Relaxed structures: CuAgCoBr4

A uniaxial stress strained CuAgCoBr4 along [110]. Positive strain is tensile. The atoms and the rest of the lattice relaxed, so that the only stress is the imposed one.

CuAgCoBr4 (I-4), spin-polarized, relaxed in SOGGA (VASP):
{"group": "I-4", "cell": {"a": 5.843, "c": 10.611}, "sites": [["Ag", "2d", 0, 0.5, 0.75], ["Br", "8g", 0.2263, 0.7386, 0.1153], ["Co", "2a", 0, 0, 0], ["Cu", "2c", 0, 0.5, 0.25]]}

CuAgCoBr4 (I-4), spin-polarized, relaxed in r2SCAN+rVV10 (our DFT code):
{"group": "I-4", "cell": {"a": 5.902, "c": 10.653}, "sites": [["Ag", "2d", 0, 0.5, 0.75], ["Br", "8g", 0.2301, 0.7331, 0.1132], ["Co", "2a", 0, 0, 0], ["Cu", "2c", 0, 0.5, 0.25]]}

CuAgCoBr4 (I-4), spin-polarized, relaxed in PBE0 (our DFT code):
{"group": "I-4", "cell": {"a": 6.098, "c": 11.053}, "sites": [["Ag", "2d", 0, 0.5, 0.75], ["Br", "8g", 0.2192, 0.7471, 0.1191], ["Co", "2a", 0, 0, 0], ["Cu", "2c", 0, 0.5, 0.25]]}

CuAgCoBr4 (I-4), -1.5% uniaxial strain along [110], spin-polarized, relaxed in HSE06 (our DFT code):
{"group": "C2", "cell": {"a": 8.509, "b": 11.176, "c": 6.052, "beta": 134.57}, "sites": [["Ag", "2b", 0, 0.7479, 0.5], ["Br", "4c", 0.2207, 0.1194, 0.9655], ["Br", "4c", 0.2476, 0.3819, 0.528], ["Co", "2a", 0, 0.9999, 0], ["Cu", "2b", 0, 0.2496, 0.5]]}

CuAgCoBr4 (I-4), -1.5% uniaxial strain along [110], spin-polarized, relaxed in PBEsol (our DFT code):
{"group": "C2", "cell": {"a": 8.174, "b": 10.81, "c": 5.82, "beta": 134.54}, "sites": [["Ag", "2b", 0, 0.7472, 0.5], ["Br", "4c", 0.2265, 0.1164, 0.9631], ["Br", "4c", 0.2404, 0.3851, 0.5151], ["Co", "2a", 0, 0.0001, 0], ["Cu", "2b", 0, 0.2497, 0.5]]}

CuAgCoBr4 (I-4), -1.5% uniaxial strain along [110], spin-polarized, relaxed in r2SCAN (our DFT code):
{"group": "C2", "cell": {"a": 8.353, "b": 10.928, "c": 5.945, "beta": 134.52}, "sites": [["Ag", "2b", 0, 0.7469, 0.5], ["Br", "4c", 0.2245, 0.1169, 0.9613], ["Br", "4c", 0.2405, 0.3847, 0.5167], ["Co", "2a", 0, 0, 0], ["Cu", "2b", 0, 0.2499, 0.5]]}

CuAgCoBr4 (I-4), -1.5% uniaxial strain along [110], spin-polarized, relaxed in r2SCAN+rVV10 (our DFT code):
{"group": "C2", "cell": {"a": 8.224, "b": 10.785, "c": 5.854, "beta": 134.54}, "sites": [["Ag", "2b", 0, 0.7469, 0.5], ["Br", "4c", 0.2313, 0.1139, 0.9617], ["Br", "4c", 0.2342, 0.3877, 0.5035], ["Co", "2a", 0, 0, 0], ["Cu", "2b", 0, 0.2499, 0.5]]}

CuAgCoBr4 (I-4), +1.5% uniaxial strain along [110], spin-polarized, relaxed in HSE06 (our DFT code):
{"group": "C2", "cell": {"a": 8.645, "b": 10.946, "c": 6.152, "beta": 134.55}, "sites": [["Ag", "2b", 0, 0.2522, 0.5], ["Br", "4c", 0.2182, 0.8795, 0.9659], ["Br", "4c", 0.2497, 0.1191, 0.4666], ["Co", "2a", 0, 0.0001, 0], ["Cu", "2b", 0, 0.7505, 0.5]]}

CuAgCoBr4 (I-4), +1.5% uniaxial strain along [110], spin-polarized, relaxed in PBEsol (our DFT code):
{"group": "C2", "cell": {"a": 8.302, "b": 10.588, "c": 5.911, "beta": 134.57}, "sites": [["Ag", "2b", 0, 0.2526, 0.5], ["Br", "4c", 0.2242, 0.8829, 0.9635], ["Br", "4c", 0.2427, 0.6156, 0.5197], ["Co", "2a", 0, 0, 0], ["Cu", "2b", 0, 0.7504, 0.5]]}

CuAgCoBr4 (I-4), +1.5% uniaxial strain along [110], spin-polarized, relaxed in r2SCAN (our DFT code):
{"group": "C2", "cell": {"a": 8.484, "b": 10.68, "c": 6.039, "beta": 134.55}, "sites": [["Ag", "2b", 0, 0.2529, 0.5], ["Br", "4c", 0.2226, 0.8825, 0.9616], ["Br", "4c", 0.2425, 0.6159, 0.5209], ["Co", "2a", 0, 0, 0], ["Cu", "2b", 0, 0.7503, 0.5]]}

CuAgCoBr4 (I-4), +1.5% uniaxial strain along [110], spin-polarized, relaxed in r2SCAN+rVV10 (our DFT code):
{"group": "C2", "cell": {"a": 8.357, "b": 10.506, "c": 5.948, "beta": 134.57}, "sites": [["Ag", "2b", 0, 0.2531, 0.5], ["Br", "4c", 0.2297, 0.8859, 0.9619], ["Br", "4c", 0.2358, 0.6124, 0.5071], ["Co", "2a", 0, 0, 0], ["Cu", "2b", 0, 0.7502, 0.5]]}

CuAgCoBr4 (I-4), +3% uniaxial strain along [110], spin-polarized, relaxed in HSE06 (our DFT code):
{"group": "C2", "cell": {"a": 8.66, "b": 10.826, "c": 6.201, "beta": 134.16}, "sites": [["Ag", "2b", 0, 0.2539, 0.5], ["Br", "4c", 0.2175, 0.8783, 0.9655], ["Br", "4c", 0.2472, 0.1191, 0.4622], ["Co", "2a", 0, 0.0002, 0], ["Cu", "2b", 0, 0.7511, 0.5]]}

CuAgCoBr4 (I-4), +3% uniaxial strain along [110], spin-polarized, relaxed in PBEsol (our DFT code):
{"group": "C2", "cell": {"a": 8.312, "b": 10.465, "c": 5.958, "beta": 134.17}, "sites": [["Ag", "2b", 0, 0.255, 0.5], ["Br", "4c", 0.2238, 0.8818, 0.9628], ["Br", "4c", 0.2453, 0.6153, 0.524], ["Co", "2a", 0, 0.9999, 0], ["Cu", "2b", 0, 0.7508, 0.5]]}

CuAgCoBr4 (I-4), +3% uniaxial strain along [110], spin-polarized, relaxed in r2SCAN (our DFT code):
{"group": "C2", "cell": {"a": 8.494, "b": 10.546, "c": 6.085, "beta": 134.14}, "sites": [["Ag", "2b", 0, 0.2556, 0.5], ["Br", "4c", 0.2221, 0.8814, 0.9608], ["Br", "4c", 0.245, 0.6155, 0.5249], ["Co", "2a", 0, 0, 0], ["Cu", "2b", 0, 0.7507, 0.5]]}

CuAgCoBr4 (I-4), +3% uniaxial strain along [110], spin-polarized, relaxed in SOGGA (VASP):
{"group": "C2", "cell": {"a": 8.276, "b": 10.368, "c": 5.933, "beta": 134.17}, "sites": [["Ag", "2b", 0, 0.2553, 0.5], ["Br", "4c", 0.2254, 0.8826, 0.9631], ["Br", "4c", 0.2443, 0.6145, 0.5212], ["Co", "2a", 0, 0.9999, 0], ["Cu", "2b", 0, 0.7507, 0.5]]}

CuAgCoBr4 (I-4), +3% uniaxial strain along [110], spin-polarized, relaxed in r2SCAN+rVV10 (our DFT code):
{"group": "C2", "cell": {"a": 8.372, "b": 10.352, "c": 5.997, "beta": 134.18}, "sites": [["Ag", "2b", 0, 0.2559, 0.5], ["Br", "4c", 0.2293, 0.885, 0.961], ["Br", "4c", 0.2383, 0.6118, 0.5109], ["Co", "2a", 0, 0, 0], ["Cu", "2b", 0, 0.7505, 0.5]]}

CuAgCoBr4 (I-4), +3% uniaxial strain along [110], spin-polarized, relaxed in PBE0 (our DFT code):
{"group": "C2", "cell": {"a": 8.651, "b": 10.815, "c": 6.193, "beta": 134.18}, "sites": [["Ag", "2b", 0, 0.2538, 0.5], ["Br", "4c", 0.2179, 0.8785, 0.9654], ["Br", "4c", 0.2477, 0.1189, 0.4632], ["Co", "2a", 0, 0.0002, 0], ["Cu", "2b", 0, 0.7511, 0.5]]}

CuAgCoBr4 (I-4), +3% uniaxial strain along [110], other dimensions held, spin-polarized, relaxed in HSE06 (our DFT code):
{"group": "C2", "cell": {"a": 8.639, "b": 11.052, "c": 6.201, "beta": 134.15}, "sites": [["Ag", "2b", 0, 0.2537, 0.5], ["Br", "4c", 0.2156, 0.8771, 0.9656], ["Br", "4c", 0.2451, 0.1203, 0.4576], ["Co", "2a", 0, 0.0002, 0], ["Cu", "2b", 0, 0.7515, 0.5]]}

CuAgCoBr4 (I-4), +3% uniaxial strain along [110], other dimensions held, spin-polarized, relaxed in PBEsol (our DFT code):
{"group": "C2", "cell": {"a": 8.298, "b": 10.7, "c": 5.956, "beta": 134.15}, "sites": [["Ag", "2b", 0, 0.2548, 0.5], ["Br", "4c", 0.2211, 0.8801, 0.9627], ["Br", "4c", 0.2479, 0.617, 0.5296], ["Co", "2a", 0, 0.9999, 0], ["Cu", "2b", 0, 0.751, 0.5]]}

CuAgCoBr4 (I-4), +3% uniaxial strain along [110], other dimensions held, spin-polarized, relaxed in r2SCAN (our DFT code):
{"group": "C2", "cell": {"a": 8.48, "b": 10.806, "c": 6.087, "beta": 134.15}, "sites": [["Ag", "2b", 0, 0.2554, 0.5], ["Br", "4c", 0.2194, 0.8798, 0.9606], ["Br", "4c", 0.2477, 0.6171, 0.5305], ["Co", "2a", 0, 0, 0], ["Cu", "2b", 0, 0.7508, 0.5]]}

CuAgCoBr4 (I-4), +3% uniaxial strain along [110], other dimensions held, spin-polarized, relaxed in r2SCAN+rVV10 (our DFT code):
{"group": "C2", "cell": {"a": 8.35, "b": 10.647, "c": 5.993, "beta": 134.15}, "sites": [["Ag", "2b", 0, 0.2562, 0.5], ["Br", "4c", 0.2266, 0.8832, 0.9607], ["Br", "4c", 0.2413, 0.6135, 0.5167], ["Co", "2a", 0, 0, 0], ["Cu", "2b", 0, 0.7505, 0.5]]}
